Relaxed surfaces of YNi4Si (Cmmm)

Miller indices refer to the conventional cell with roughly a = 5.0 Å, b = 8.1 Å, c = 3.9 Å. A slab's termination, or an adsorbate's site, needn't be the most stable one. Unless it was free, the lattice is the bulk crystal's, which may come from another functional.

A (001) slab (8 Ni, 2 Si and 2 Y atoms), relaxed in RPBE with the first 6 atoms held:
12
Lattice="4.858 0 0 -2.1513 4.3557 0 0 0 21.2727" pbc="T T F"
Si 1.353 2.178 6.423
Ni 2.429 0 6.456
Ni -1.076 2.178 6.456
Y 0 0 8.391
Ni 2.457 1.492 8.391
Ni 0.25 2.864 8.391
Ni 2.429 0 10.405
Ni -1.076 2.178 10.405
Si 1.353 2.178 10.362
Y 0 0 12.228
Ni 2.423 1.513 12.356
Ni 0.283 2.843 12.356

A (001) slab (8 Ni, 2 Si and 2 Y atoms), relaxed in RPBE with the first 6 atoms held:
12
Lattice="4.858 0 0 -2.1513 4.3557 0 0 0 21.2727" pbc="T T F"
Ni 2.43 1.509 6.422
Ni 0.277 2.847 6.422
Y 0 0 6.553
Ni 2.429 0 8.391
Ni -1.076 2.178 8.391
Si 1.353 2.178 8.391
Ni 2.463 1.488 10.371
Ni 0.244 2.868 10.371
Y 0 0 10.47
Ni 2.429 0 12.32
Ni -1.076 2.178 12.32
Si 1.353 2.178 12.345

A (001) slab with CO added as an adsorbate (1 C, 16 Ni, 1 O, 4 Si and 4 Y atoms), relaxed in RPBE with the first 12 atoms held:
26
Lattice="2.7067 4.3557 0 -7.0093 4.3557 0 0 0 21.2727" pbc="T T F"
Si -3.505 2.178 6.423
Si 1.353 2.178 6.423
Ni -1.076 2.178 6.456
Ni -4.58 4.356 6.456
Ni 0.278 4.356 6.456
Ni -3.227 6.534 6.456
Y 0 0 8.391
Ni -2.401 1.492 8.391
Ni -4.608 2.864 8.391
Ni 0.25 2.864 8.391
Y -2.151 4.356 8.391
Ni -4.552 5.848 8.391
Si -3.505 2.177 10.352
Ni -1.057 2.17 10.414
Si 1.352 2.176 10.354
Ni 0.291 4.34 10.419
Ni -4.595 4.368 10.414
Ni -3.246 6.538 10.419
Y 2.7 4.343 12.23
Y -2.147 4.362 12.218
Ni -2.442 1.53 12.349
Ni -4.556 2.844 12.349
Ni 0.296 2.815 12.426
Ni -4.615 5.867 12.426
C -5.667 6.511 13.868
O 1.336 2.153 15.063
